Relaxed crystal structures

HgTe (F-43m), relaxed in r2SCANh:
{"group": "F-43m", "cell": {"a": 6.551}, "sites": [["Hg", "4a", 0, 0, 0], ["Te", "4c", 0.25, 0.25, 0.25]]}
